Relaxed structures from a DFT study of an adatom of Y on free-standing monolayer InSe

They can include metastable forms and reference structures, such as a clean host or a free molecule. Learned potentials proposed many of the starting structures, and made any amorphous part.

A slab (In72Se72Y, charge +1), relaxed in HSE06:
145
Lattice="24.2335 0 0 -12.1167 20.9868 0 0 0 21" pbc="T T F"
Se -9.996 19.764 7.263
Se 0.041 2.364 7.385
Se 6.081 5.835 7.444
Se 4.038 9.344 7.439
Se 6.047 12.824 7.441
Se 10.106 12.808 7.447
Se -8.068 16.303 7.443
Se -6.033 19.824 7.441
Se 10.093 19.772 7.389
Se 8.099 2.339 7.464
Se 12.148 2.334 7.496
Se 16.191 2.332 7.527
Se 4.048 2.356 7.477
Se -2.007 5.832 7.527
Se 2.027 5.845 7.512
Se 10.122 5.827 7.471
Se 14.161 5.818 7.506
Se 18.194 5.803 7.527
Se -4.036 9.328 7.486
Se -0.003 9.338 7.477
Se 8.089 9.325 7.455
Se 12.134 9.312 7.473
Se 16.171 9.304 7.498
Se -6.059 12.819 7.472
Se -2.025 12.828 7.475
Se 2.012 12.833 7.469
Se 14.141 12.808 7.468
Se -4.035 16.323 7.457
Se -0.002 16.33 7.475
Se 4.032 16.324 7.48
Se 8.072 16.315 7.519
Se 12.101 16.308 7.484
Se -2.012 19.828 7.47
Se 2.023 19.821 7.487
Se 6.065 19.812 7.531
Se 20.269 2.29 7.634
In -12 20.923 8.519
In 8.083 0.007 8.718
In -1.894 3.498 8.743
In 2.02 3.494 8.715
In 6.087 3.515 8.713
In 10.112 3.501 8.73
In 4.083 7.024 8.701
In 8.096 6.996 8.711
In 12.128 6.992 8.739
In -6.055 10.501 8.739
In -2.018 10.506 8.737
In 2.029 10.502 8.718
In 6.063 10.494 8.697
In 10.108 10.482 8.714
In 14.143 10.483 8.733
In 8.077 13.943 8.705
In -4.045 13.998 8.723
In -0.006 13.997 8.727
In 4.039 13.983 8.72
In 12.118 13.962 8.719
In 16.154 13.987 8.721
In -10.079 17.508 8.656
In -6.057 17.491 8.697
In -2.027 17.494 8.723
In 2.011 17.485 8.738
In 10.102 17.497 8.724
In 8.143 20.881 8.748
In -8.082 20.966 8.652
In -0.003 20.984 8.739
In 14.15 3.498 8.767
In 18.211 3.479 8.756
In -4.034 7.016 8.754
In 0.016 7.031 8.755
In 16.165 6.988 8.768
In 6.037 17.461 8.761
In 4.025 20.976 8.756
In 24.027 0.118 11.29
In 3.971 0.008 11.456
In 8.042 0.011 11.517
In 6.092 3.522 11.512
In 10.104 3.502 11.531
In 2.111 3.592 11.536
In -1.823 3.667 11.545
In 8.098 6.997 11.512
In 12.123 6.995 11.539
In -4.062 7.068 11.546
In 4.107 7.064 11.492
In -6.073 10.534 11.538
In -2.027 10.526 11.538
In 2.029 10.514 11.52
In 6.064 10.492 11.498
In 10.108 10.479 11.514
In 14.138 10.489 11.533
In 8.054 13.901 11.497
In -4.06 14.016 11.523
In -0.017 14.003 11.526
In 4.027 13.975 11.522
In 12.114 13.955 11.517
In 16.131 14.021 11.52
In 10.062 17.371 11.547
In -6.087 17.508 11.496
In -2.049 17.499 11.523
In 1.989 17.483 11.54
In 14.098 17.548 11.46
In -0.041 20.983 11.537
In 3.965 20.974 11.547
In 14.129 3.502 11.571
In 18.074 3.558 11.558
In 16.151 7.003 11.571
In 0.025 7.071 11.554
In 6.006 17.433 11.559
In 8.032 20.734 11.55
Se -10.266 19.923 12.639
Se 20.379 2.229 12.738
Se 4.065 2.329 12.75
Se -8.131 16.376 12.74
Se -6.129 19.846 12.738
Se 8.082 2.338 12.781
Se 12.114 2.327 12.802
Se 16.165 2.314 12.846
Se 6.077 5.846 12.773
Se 10.104 5.831 12.787
Se 14.139 5.831 12.82
Se 18.198 5.834 12.846
Se -2.043 5.949 12.817
Se 2.093 5.929 12.755
Se 8.081 9.328 12.761
Se 12.122 9.324 12.789
Se 16.162 9.336 12.803
Se -4.057 9.38 12.807
Se 0.004 9.384 12.804
Se 4.054 9.362 12.779
Se 2.003 12.836 12.78
Se 6.037 12.797 12.781
Se 10.095 12.804 12.777
Se 14.136 12.823 12.784
Se -6.085 12.865 12.785
Se -2.041 12.854 12.786
Se 8.029 16.212 12.76
Se -4.078 16.348 12.772
Se -0.035 16.331 12.786
Se 3.992 16.294 12.807
Se 12.135 16.307 12.755
Se -2.066 19.828 12.784
Se 1.965 19.814 12.808
Se 5.942 19.786 12.82
Se 0.123 2.935 13.234
Se 9.628 19.414 13.25
Y 22.606 0.941 13.737

A slab (In72Se72Y, net moment 1 μB), relaxed in HSE06:
145
Lattice="24.2335 0 0 -12.1167 20.9868 0 0 0 21" pbc="T T F"
Se 5.923 19.754 7.197
Se 10.243 19.777 7.316
Se 4.044 2.297 7.441
Se 14.126 5.828 7.449
Se 1.975 5.867 7.438
Se 8.054 9.312 7.432
Se 12.116 9.32 7.432
Se 16.173 9.336 7.447
Se 6.032 12.808 7.425
Se 10.094 12.809 7.403
Se 14.166 12.815 7.421
Se 8.058 16.309 7.401
Se 12.179 16.287 7.415
Se 8.069 2.327 7.488
Se 12.12 2.336 7.476
Se 20.219 2.385 7.511
Se 6.023 5.815 7.472
Se 10.078 5.821 7.45
Se -4.035 9.313 7.525
Se -0.025 9.319 7.516
Se 4.01 9.32 7.472
Se -6.045 12.831 7.49
Se -2.019 12.826 7.5
Se 2.007 12.825 7.478
Se -8.068 16.342 7.485
Se -4.033 16.334 7.494
Se -0.004 16.33 7.476
Se 4.028 16.314 7.466
Se -6.065 19.826 7.51
Se -2.013 19.831 7.497
Se 2.019 19.839 7.491
Se 16.195 2.364 7.556
Se 18.186 5.81 7.608
Se -10.134 19.864 7.601
Se -0.051 2.368 7.687
Se -2.043 5.765 7.682
In 8.034 20.824 8.331
In 6.057 17.534 8.644
In 10.125 17.461 8.573
In 12.119 0.016 8.748
In 6.025 3.482 8.729
In 10.089 3.5 8.723
In 14.121 3.518 8.737
In 3.995 6.98 8.725
In 8.051 6.985 8.7
In 12.098 6.992 8.695
In 16.115 7.02 8.723
In -6.061 10.497 8.745
In 2.006 10.494 8.741
In 6.041 10.481 8.697
In 10.081 10.478 8.67
In 14.138 10.489 8.682
In -8.079 13.997 8.717
In -4.032 14.003 8.748
In 0.001 14.001 8.74
In 4.037 13.981 8.715
In 8.066 13.964 8.65
In 12.127 13.951 8.659
In -10.093 17.484 8.747
In -2.012 17.498 8.746
In 2.017 17.493 8.72
In 4.087 20.965 8.695
In 4.053 0.028 8.786
In 8.079 0.004 8.753
In 18.225 3.469 8.849
In 2.103 3.56 8.779
In 0.016 6.999 8.801
In -2.025 10.501 8.773
In -6.05 17.496 8.755
In 24.177 0.019 8.853
In -4.045 7.021 8.852
In 22.163 3.453 8.992
In 20.443 0.163 11.038
In 8.05 13.92 11.447
In 10.097 17.263 11.364
In 12.155 0.023 11.547
In 16.262 0.041 11.512
In 6.019 3.488 11.533
In 10.076 3.502 11.523
In 14.08 3.537 11.532
In 3.992 6.96 11.528
In 8.049 6.988 11.498
In 12.079 7.003 11.496
In 16.061 7.101 11.506
In -6.07 10.523 11.547
In 2.026 10.521 11.54
In 6.035 10.47 11.496
In 10.074 10.474 11.469
In 14.116 10.512 11.481
In 12.131 13.925 11.454
In -8.083 14.006 11.518
In -4.026 14.015 11.546
In 0.018 14.021 11.539
In 4.064 14.021 11.513
In -1.996 17.506 11.545
In 2.051 17.515 11.515
In 14.133 17.484 11.544
In 6.138 17.58 11.464
In 4.061 0.035 11.585
In 8.097 0.008 11.553
In 1.91 3.411 11.62
In 0.032 7.016 11.596
In -4.052 7.058 11.643
In -2.014 10.522 11.573
In -6.047 17.5 11.553
In 18.096 3.612 11.672
In 12.05 20.956 11.691
In 21.995 3.474 11.834
Se 8.066 9.323 12.745
Se 12.097 9.34 12.733
Se 10.086 12.807 12.713
Se 12.113 16.232 12.717
Se 8.065 16.255 12.691
Se 4.118 16.391 12.725
Se 6.336 19.983 12.66
Se 8.072 2.344 12.786
Se 16.079 2.343 12.798
Se 12.094 2.352 12.799
Se 2.018 5.813 12.845
Se 6.043 5.83 12.765
Se 10.071 5.841 12.762
Se 14.09 5.867 12.781
Se 18.044 6 12.805
Se 4.033 9.319 12.77
Se -4.052 9.408 12.85
Se 0.016 9.375 12.82
Se 16.11 9.401 12.792
Se 6.056 12.803 12.754
Se 14.131 12.82 12.758
Se -6.064 12.861 12.785
Se -2.001 12.867 12.805
Se 2.05 12.869 12.783
Se -8.077 16.326 12.792
Se -4.018 16.343 12.802
Se 0.041 16.356 12.791
Se -10.073 19.815 12.82
Se -6.033 19.822 12.814
Se -1.98 19.836 12.798
Se 2.112 19.853 12.754
Se 4.052 2.338 12.857
Se -1.997 5.924 12.88
Se 10.225 19.401 12.885
Se -0.681 1.944 13.378
Se 19.91 3.091 13.502
Y 21.093 0.678 13.803

A slab (In72Se72Y, net moment 1 μB), relaxed in HSE06:
145
Lattice="24.2335 0 0 -12.1167 20.9868 0 0 0 21" pbc="T T F"
Se -9.943 19.726 7.216
Se 9.943 19.725 7.213
Se 0 2.38 7.454
Se 8.065 9.304 7.547
Se 12.117 9.303 7.533
Se 16.168 9.305 7.546
Se -6.036 12.798 7.521
Se 6.037 12.798 7.522
Se 10.087 12.791 7.498
Se 14.146 12.791 7.497
Se -8.029 16.272 7.483
Se -4.016 16.311 7.521
Se 0 16.319 7.544
Se 4.015 16.31 7.52
Se 8.029 16.271 7.481
Se 12.118 16.284 7.461
Se -6.035 19.825 7.537
Se 2.015 19.825 7.55
Se 6.033 19.823 7.532
Se 8.061 2.341 7.573
Se 12.116 2.333 7.569
Se 16.172 2.34 7.571
Se 6.051 5.816 7.571
Se 10.093 5.819 7.561
Se 14.14 5.819 7.56
Se 18.182 5.817 7.568
Se -4.021 9.308 7.558
Se 0 9.306 7.583
Se 4.021 9.307 7.56
Se -2.011 12.808 7.554
Se 2.011 12.808 7.554
Se -2.016 19.825 7.55
Se 3.983 2.365 7.66
Se 20.249 2.367 7.655
Se -2.004 5.779 7.711
Se 2.005 5.778 7.711
In 12.115 20.806 8.216
In -10.07 17.484 8.628
In 10.07 17.484 8.626
In 12.117 13.949 8.731
In -8.112 20.941 8.718
In 8.109 20.942 8.711
In 8.092 0.005 8.809
In 12.117 -0.001 8.813
In 16.142 0.005 8.807
In 10.094 3.496 8.822
In 14.139 3.496 8.821
In 18.172 3.508 8.85
In 4.061 6.998 8.847
In 8.076 6.983 8.817
In 12.117 6.983 8.806
In 16.157 6.984 8.815
In 20.172 6.999 8.844
In -6.047 10.478 8.795
In -2.016 10.486 8.826
In 2.016 10.486 8.827
In 6.047 10.478 8.796
In 10.095 10.47 8.778
In 14.138 10.47 8.778
In 16.167 13.95 8.755
In -4.034 13.983 8.786
In 0 13.989 8.804
In 4.034 13.982 8.786
In 8.067 13.95 8.755
In -6.038 17.471 8.755
In -2.015 17.487 8.795
In 2.015 17.487 8.795
In 6.038 17.471 8.753
In -1.925 3.431 8.939
In 1.925 3.431 8.942
In 6.061 3.507 8.853
In 0 7.02 8.908
In 0.015 0.232 10.932
In 10.117 17.424 11.446
In 14.118 17.421 11.448
In 4.057 0.021 11.539
In 20.176 0.029 11.53
In 12.117 13.932 11.532
In 8.092 0.012 11.607
In 12.118 0.001 11.615
In 16.145 0.012 11.605
In 10.098 3.498 11.626
In 14.134 3.499 11.625
In 8.085 6.997 11.62
In 12.116 6.991 11.607
In 16.147 6.997 11.618
In 4.088 7.057 11.635
In 20.144 7.059 11.633
In -6.066 10.511 11.597
In -2.024 10.518 11.63
In 2.024 10.518 11.631
In 6.066 10.512 11.598
In 10.098 10.48 11.581
In 14.135 10.48 11.58
In -4.044 14.003 11.588
In 0.001 14.007 11.604
In 4.046 14.004 11.588
In 8.081 13.973 11.554
In 16.154 13.969 11.553
In -6.056 17.484 11.553
In -2.021 17.495 11.598
In 2.023 17.495 11.597
In 6.058 17.486 11.551
In 6.07 3.526 11.655
In 18.16 3.528 11.651
In 0.001 7.065 11.698
In -1.931 3.527 11.798
In 1.926 3.525 11.8
Se 12.116 16.307 12.741
Se 12.117 9.33 12.847
Se -6.071 12.847 12.843
Se 6.072 12.849 12.843
Se 10.1 12.824 12.821
Se 14.134 12.823 12.82
Se -8.11 16.328 12.768
Se -4.055 16.337 12.841
Se 4.058 16.339 12.84
Se 8.113 16.333 12.768
Se -10.072 19.759 12.815
Se -6.079 19.821 12.81
Se 6.086 19.823 12.808
Se 10.093 19.777 12.789
Se 4.023 2.3 12.873
Se 8.078 2.327 12.889
Se 12.117 2.328 12.876
Se 16.155 2.328 12.887
Se 20.205 2.303 12.869
Se 6.073 5.848 12.909
Se 10.102 5.832 12.874
Se 14.13 5.832 12.873
Se 18.159 5.849 12.907
Se -2.077 5.933 12.9
Se 2.075 5.932 12.903
Se 8.082 9.338 12.854
Se 16.151 9.339 12.852
Se -4.059 9.381 12.889
Se 0 9.4 12.924
Se 4.059 9.381 12.89
Se -2.027 12.86 12.86
Se 2.029 12.86 12.861
Se 0.001 16.339 12.855
Se -2.023 19.82 12.865
Se 2.026 19.821 12.864
Se -0.004 3.023 13.616
Y 0.012 0.328 13.787

A slab (In72Se72Y, net moment 1 μB), relaxed in HSE06:
145
Lattice="24.2335 0 0 -12.1167 20.9868 0 0 0 21" pbc="T T F"
Se 9.881 19.668 7.289
Se -9.933 19.723 7.431
Se 0.025 2.434 7.572
Se 8.068 2.341 7.731
Se 12.122 2.334 7.727
Se 16.179 2.34 7.727
Se 6.058 5.816 7.729
Se 10.102 5.825 7.72
Se 14.147 5.825 7.72
Se 18.191 5.818 7.734
Se -4.028 9.321 7.726
Se 0.001 9.318 7.741
Se 4.028 9.317 7.715
Se 8.075 9.314 7.713
Se 12.124 9.313 7.703
Se 16.169 9.316 7.718
Se -6.048 12.817 7.704
Se -2.02 12.82 7.725
Se 2.011 12.815 7.719
Se 6.039 12.801 7.686
Se 10.101 12.806 7.678
Se 14.144 12.809 7.686
Se -8.07 16.308 7.74
Se -4.036 16.323 7.71
Se -0.008 16.324 7.716
Se 4.016 16.311 7.689
Se 8.036 16.27 7.678
Se 12.136 16.318 7.708
Se -2.022 19.825 7.716
Se 2.015 19.824 7.709
Se 6.039 19.824 7.71
Se 4 2.34 7.842
Se 20.262 2.35 7.833
Se -2.008 5.816 7.81
Se 2.015 5.797 7.849
Se -6.063 19.835 7.761
In 12.066 20.8 8.356
In 10.059 17.525 8.821
In 10.103 10.481 8.95
In 8.067 13.948 8.934
In 12.12 13.967 8.933
In -10.088 17.546 8.925
In 6.036 17.481 8.931
In 8.173 20.92 8.894
In 8.091 0.012 8.984
In 16.151 0.002 8.968
In 6.068 3.505 9.015
In 10.1 3.497 8.979
In 14.15 3.496 8.976
In 18.186 3.499 9.01
In -4.04 6.999 9.003
In -0.009 7.014 9.047
In 4.061 7.003 8.998
In 8.081 6.986 8.975
In 12.125 6.988 8.968
In 16.169 6.986 8.977
In -6.048 10.491 8.969
In -2.016 10.491 8.988
In 2.019 10.488 8.985
In 6.05 10.482 8.959
In 14.142 10.483 8.955
In -4.04 13.992 8.969
In -0.002 13.992 8.971
In 4.036 13.985 8.954
In 16.16 13.962 8.958
In -6.045 17.483 8.978
In -2.023 17.492 8.971
In 2.015 17.491 8.96
In -8.146 20.941 8.973
In 0.001 20.984 8.971
In 1.932 3.443 9.08
In -1.905 3.456 9.072
In 23.476 0.533 10.881
In 10.096 17.456 11.643
In 20.205 -0.002 11.721
In 10.107 10.489 11.75
In 8.075 13.959 11.727
In 12.125 13.957 11.728
In -10.105 17.54 11.746
In 6.047 17.487 11.727
In 8.103 0.015 11.776
In 12.12 0 11.77
In 16.142 0.006 11.763
In 6.081 3.522 11.81
In 10.105 3.502 11.779
In 14.145 3.499 11.777
In 18.171 3.519 11.805
In -4.048 7.027 11.794
In -0.012 7.034 11.84
In 8.091 6.997 11.775
In 12.126 6.994 11.766
In 16.162 6.995 11.777
In 4.089 7.054 11.784
In -6.055 10.507 11.768
In -2.02 10.508 11.789
In 2.024 10.507 11.786
In 6.065 10.507 11.758
In 14.14 10.489 11.755
In -4.042 14.003 11.769
In 0.001 14.002 11.769
In 4.044 13.998 11.754
In 16.157 13.975 11.75
In -6.05 17.492 11.771
In -2.021 17.496 11.772
In 2.022 17.494 11.761
In -8.108 20.977 11.79
In -1.899 3.432 11.919
In 1.964 3.531 11.918
Se 8.09 16.305 12.933
Se 12.103 16.327 12.931
Se 4.046 2.324 13.039
Se 12.124 2.332 13.026
Se 16.155 2.327 13.041
Se 20.2 2.3 13.022
Se 10.111 5.835 13.03
Se 14.14 5.832 13.029
Se 2.08 5.93 13.043
Se 8.087 9.338 13.011
Se 12.122 9.329 13.013
Se 16.157 9.335 13.017
Se -4.049 9.362 13.045
Se 4.061 9.373 13.047
Se -6.062 12.836 13.025
Se -2.022 12.848 13.028
Se 2.027 12.848 13.021
Se 6.064 12.834 13.013
Se 10.103 12.824 12.998
Se 14.133 12.821 13.011
Se -8.094 16.313 12.976
Se -4.037 16.33 13.032
Se 0.003 16.334 13.02
Se 4.045 16.327 13.009
Se -6.039 19.836 13.001
Se -2.009 19.823 13.034
Se 2.018 19.82 13.025
Se 6.047 19.815 12.982
Se 8.095 2.338 13.052
Se 18.172 5.845 13.057
Se -2.055 5.891 13.06
Se 6.081 5.851 13.059
Se 0.003 9.379 13.067
Se 9.93 19.652 13.143
Se -9.863 19.688 13.3
Y 0.015 0.235 13.676
Se 0.068 2.971 13.711

A slab (In72Se72Y, charge -1, net moment 2 μB), relaxed in HSE06:
145
Lattice="24.2335 0 0 -12.1167 20.9868 0 0 0 21" pbc="T T F"
Se -9.866 19.713 7.283
Se 0.006 2.517 7.418
Se 10.006 19.792 7.569
Se 4.036 2.349 7.708
Se 8.096 2.343 7.675
Se 12.134 2.334 7.712
Se 16.17 2.335 7.731
Se 2.032 5.847 7.735
Se 6.071 5.844 7.685
Se 10.108 5.842 7.703
Se 14.14 5.834 7.721
Se 18.174 5.814 7.731
Se -4.038 9.32 7.716
Se 0.001 9.331 7.709
Se 4.044 9.341 7.705
Se 8.083 9.344 7.719
Se 12.117 9.338 7.722
Se 16.153 9.328 7.727
Se -6.057 12.817 7.709
Se -2.013 12.816 7.716
Se 2.029 12.827 7.727
Se 6.063 12.838 7.731
Se 10.1 12.843 7.738
Se 14.12 12.839 7.728
Se -8.072 16.303 7.713
Se -4.014 16.305 7.687
Se 0.019 16.319 7.72
Se 4.052 16.328 7.744
Se -5.987 19.807 7.676
Se -1.984 19.814 7.683
Se 2.04 19.815 7.716
Se 20.211 2.293 7.843
Se -2.027 5.817 7.763
Se 8.093 16.341 7.822
Se 12.073 16.366 7.834
Se 6.094 19.831 7.853
In 0.187 0.052 8.351
In -8.09 20.932 8.819
In 8.124 0.011 8.93
In 1.966 3.478 8.92
In 6.08 3.511 8.932
In 10.107 3.506 8.948
In -6.037 17.47 8.929
In -10.088 17.607 8.898
In 16.142 0.014 9.001
In -1.938 3.456 8.97
In 14.146 3.502 8.975
In 18.168 3.5 9.016
In 0.002 7.01 8.976
In 4.064 7.013 8.957
In 8.085 7.004 8.955
In 12.121 7.004 8.968
In 16.158 6.995 8.979
In 20.18 6.998 8.984
In -6.054 10.492 8.971
In -2.018 10.487 8.971
In 2.021 10.491 8.969
In 6.058 10.504 8.971
In 10.101 10.508 8.98
In 14.134 10.504 8.978
In -8.075 13.984 8.968
In -4.035 13.985 8.959
In 0.003 13.987 8.972
In 4.044 13.994 8.991
In 8.079 13.988 9.01
In 12.113 13.996 9.013
In -2.01 17.487 8.951
In 2.029 17.489 8.986
In 0.018 20.983 8.958
In 6.051 17.471 9.054
In 10.092 17.611 9.078
In 8.176 20.938 9.079
In 12.057 20.071 10.88
In 4.061 0.011 11.649
In 8.11 0.013 11.724
In 1.977 3.458 11.747
In 6.085 3.519 11.73
In -10.096 17.502 11.732
In -6.048 17.478 11.727
In 16.084 0.013 11.789
In -1.991 3.47 11.793
In 10.098 3.505 11.751
In 14.13 3.505 11.778
In 18.146 3.504 11.815
In -0.004 7.001 11.772
In 4.055 7.003 11.751
In 8.081 6.999 11.758
In 12.115 7.002 11.769
In 16.151 6.999 11.783
In 20.17 7.008 11.778
In -6.058 10.494 11.772
In -2.023 10.487 11.774
In 2.013 10.483 11.773
In 6.047 10.487 11.773
In 10.095 10.497 11.783
In 14.133 10.5 11.781
In -4.042 13.99 11.762
In -0.007 13.985 11.772
In 4.028 13.982 11.795
In 8.056 13.964 11.804
In 12.103 13.976 11.811
In 16.16 13.973 11.764
In -2.025 17.488 11.754
In 2.008 17.484 11.79
In 6.032 17.455 11.849
In -0.013 20.984 11.759
In 10.087 17.618 11.931
In 8.084 20.921 11.923
Se 4.045 2.318 12.932
Se -6.045 19.841 12.928
Se 8.079 2.333 12.999
Se 12.104 2.332 13.013
Se 20.2 2.34 13.042
Se -2.041 5.838 13
Se 2.038 5.817 12.972
Se 6.064 5.827 13.013
Se 10.096 5.83 13.014
Se 14.126 5.836 13.031
Se -4.044 9.334 13.036
Se -0.005 9.325 13.035
Se 4.032 9.316 13.028
Se 8.072 9.322 13.022
Se 12.115 9.327 13.032
Se 16.155 9.333 13.03
Se -6.054 12.822 13.027
Se -2.028 12.822 13.022
Se 2.002 12.81 13.032
Se 14.144 12.826 13.046
Se -8.06 16.311 12.985
Se -4.042 16.325 13.01
Se -0.022 16.317 13.023
Se 12.143 16.343 13.027
Se -2.028 19.82 13.012
Se 5.947 19.823 13.048
Se 16.128 2.338 13.064
Se 18.164 5.841 13.056
Se 6.034 12.796 13.052
Se 10.088 12.812 13.065
Se 3.992 16.299 13.075
Se 8.04 16.255 13.075
Se 1.971 19.815 13.05
Se -9.851 19.75 13.18
Se -0.002 2.603 13.316
Se 9.53 19.567 13.717
Y 11.924 20.884 13.673

A slab (In72Se72Y, charge -1), relaxed in HSE06:
145
Lattice="24.2335 0 0 -12.1167 20.9868 0 0 0 21" pbc="T T F"
Se 5.957 19.755 7.206
Se 10.298 19.755 7.237
Se 4.082 2.279 7.337
Se 1.979 5.875 7.334
Se 8.108 2.31 7.415
Se 12.147 2.324 7.428
Se 6.032 5.816 7.414
Se 10.086 5.823 7.407
Se 14.127 5.829 7.416
Se 4.014 9.307 7.445
Se 8.058 9.317 7.405
Se 12.112 9.33 7.409
Se 16.165 9.339 7.425
Se 6.037 12.797 7.415
Se 10.096 12.821 7.398
Se 14.157 12.827 7.405
Se 0.012 16.308 7.447
Se 4.041 16.3 7.448
Se 8.061 16.302 7.368
Se 12.18 16.3 7.383
Se 20.247 2.398 7.526
Se -4.046 9.303 7.5
Se -0.032 9.295 7.484
Se -6.052 12.829 7.467
Se -2.017 12.803 7.475
Se 2.011 12.803 7.451
Se -4.02 16.315 7.458
Se -8.072 16.351 7.461
Se -6.038 19.812 7.455
Se -1.981 19.81 7.452
Se 2.05 19.826 7.463
Se -0.054 2.402 7.638
Se 16.228 2.363 7.558
Se 18.18 5.786 7.614
Se -10.129 19.898 7.551
Se -2.065 5.729 7.691
In 8.127 20.81 8.274
In 6.041 3.459 8.636
In 8.064 13.979 8.639
In 12.128 13.988 8.648
In 6.078 17.521 8.629
In 10.127 17.48 8.562
In 4.064 0.03 8.728
In 12.143 0.005 8.706
In 10.109 3.492 8.665
In 14.138 3.514 8.701
In 2.142 3.569 8.698
In 3.976 6.946 8.669
In 0.023 6.952 8.748
In 8.05 6.979 8.655
In 12.099 6.995 8.661
In 16.115 7.018 8.698
In -2.027 10.473 8.748
In 1.998 10.465 8.709
In 6.036 10.466 8.678
In 10.078 10.488 8.651
In 14.134 10.502 8.662
In 18.17 10.494 8.722
In -8.083 14.012 8.694
In -4.028 13.988 8.718
In 0.006 13.978 8.711
In 4.036 13.966 8.694
In -10.102 17.537 8.705
In -6.04 17.494 8.712
In -2.001 17.48 8.708
In 2.029 17.481 8.694
In -4.017 20.977 8.691
In 4.111 20.961 8.683
In -4.049 7.011 8.843
In 24.168 0.049 8.907
In 18.262 3.447 8.889
In 22.209 3.42 9.059
In 20.552 0.209 10.956
In 6.066 3.464 11.437
In 10.063 10.488 11.448
In 8.042 13.937 11.437
In 12.116 13.995 11.445
In 10.072 17.381 11.36
In 6.148 17.557 11.45
In 4.123 0 11.539
In 12.174 0.01 11.505
In 16.263 0.037 11.497
In 1.953 3.145 11.476
In 10.094 3.495 11.463
In 14.073 3.538 11.491
In 3.926 6.841 11.474
In -0.007 6.896 11.545
In 8.035 6.981 11.451
In 12.07 7.01 11.46
In 16.042 7.115 11.478
In 6.009 10.426 11.477
In -6.079 10.526 11.525
In -2.014 10.473 11.548
In 2.006 10.457 11.507
In 14.101 10.542 11.459
In -8.096 14.037 11.493
In -4.02 13.991 11.516
In 0.021 13.985 11.51
In 4.053 13.99 11.492
In -6.036 17.485 11.509
In -1.986 17.481 11.507
In 2.055 17.493 11.488
In -10.139 17.578 11.503
In -3.986 20.978 11.491
In 20.157 7.043 11.63
In 0.342 0.682 11.708
In 18.095 3.589 11.716
In 21.87 3.326 11.946
Se 10.23 19.651 12.565
Se 6.325 19.965 12.632
Se 8.106 2.328 12.721
Se 1.959 5.585 12.723
Se 6.036 5.797 12.696
Se 10.063 5.832 12.711
Se 14.072 5.868 12.747
Se 4.005 9.224 12.716
Se 8.061 9.308 12.716
Se 12.088 9.346 12.704
Se 6.047 12.771 12.726
Se 10.084 12.821 12.691
Se 14.115 12.852 12.732
Se 8.073 16.264 12.688
Se 12.097 16.303 12.697
Se -8.097 16.366 12.738
Se 4.113 16.362 12.701
Se 2.112 19.83 12.728
Se 4.153 2.315 12.785
Se 12.094 2.341 12.755
Se 16.032 2.331 12.781
Se 18.005 6.021 12.789
Se 0.008 9.282 12.771
Se -4.068 9.406 12.83
Se 16.09 9.419 12.764
Se -1.997 12.829 12.772
Se 2.042 12.814 12.751
Se -6.075 12.871 12.754
Se -4.007 16.321 12.764
Se 0.045 16.324 12.757
Se -5.969 19.797 12.773
Se -1.955 19.816 12.75
Se -10.042 19.885 12.783
Se -2.053 5.875 12.851
Se -1.016 1.908 13.719
Se 19.763 3.122 13.658
Y 20.773 0.589 13.794
